Relaxed point defects in ThNSi3 (P-3m1)

Each is one defect in a periodic cell, named by the atoms that it adds and removes. Nearby atoms may have rearranged, and its site needn't be the most stable one. Unless it was free, the lattice is the bulk crystal's, which may come from another functional.

One N vacancy (N13Si42Th14), relaxed in r2SCAN:
69
Lattice="-7.8372 -6.7873 0 9.7966 -3.3936 0 -17.6338 -3.3936 15.1075" pbc="T T T"
N 0.08 -9.006 0.86
N -1.966 -5.658 0.918
N 1.957 -5.747 0.86
N -5.955 -5.609 0.86
N 5.88 -5.649 0.918
N 0.005 -2.268 0.918
N 3.919 -2.262 0.923
Th -5.881 -7.909 1.488
Th -1.95 -7.92 1.488
Th -3.929 -4.519 1.488
Th 0 -4.537 1.488
Th 3.912 -4.532 1.488
Th -1.949 -1.125 1.488
Th 1.959 -7.918 1.671
Si -1.954 -10.177 3.937
Si -3.925 -6.784 3.937
Si -1.959 -3.394 3.936
Si 1.96 -3.4 3.937
Si -7.838 -6.799 3.971
Si -0.01 -6.781 3.971
Si -5.868 -3.388 3.971
Si -9.803 -7.924 4.827
Si -5.873 -7.928 4.824
Si -1.97 -7.918 4.824
Si -3.911 -4.528 4.827
Si -0.001 -4.516 4.827
Si 3.924 -4.516 4.824
Si -7.837 -4.525 4.855
Si -13.714 -7.916 7.184
Si -9.801 -7.922 7.186
Si -5.877 -7.921 7.184
Si -1.962 -7.918 7.184
Si -7.837 -4.525 7.207
Si -3.914 -4.527 7.186
Si -0.001 -4.52 7.186
Si -11.759 -9.052 7.932
Si -15.675 -9.044 7.934
Si -7.838 -9.045 7.932
Si -13.715 -5.656 7.932
Si -9.802 -5.659 7.934
Si -5.872 -5.659 7.934
Si -1.955 -5.658 7.932
Si -19.583 -9.053 10.29
Si -11.763 -9.057 10.29
Si -15.674 -9.048 10.291
Si -7.84 -9.039 10.29
Si -13.715 -5.656 10.289
Si -9.798 -5.656 10.291
Si -5.877 -5.657 10.291
Si -17.619 -10.189 11.181
Si -13.729 -10.19 11.181
Si -9.797 -10.181 11.163
Si -15.679 -6.785 11.156
Si -11.755 -6.792 11.156
Si -7.838 -6.771 11.181
Si -13.711 -3.391 11.156
Th -13.66 -12.471 13.587
Th -19.596 -9.052 13.593
Th -15.678 -8.988 13.587
Th -11.757 -9.046 13.593
Th -17.63 -5.657 13.593
Th -13.715 -5.656 13.593
Th -9.849 -5.69 13.587
N -19.58 -11.323 14.175
N -21.562 -7.919 14.178
N -17.628 -7.927 14.178
N -13.731 -7.924 14.175
N -9.792 -7.91 14.178
N -15.671 -4.509 14.175
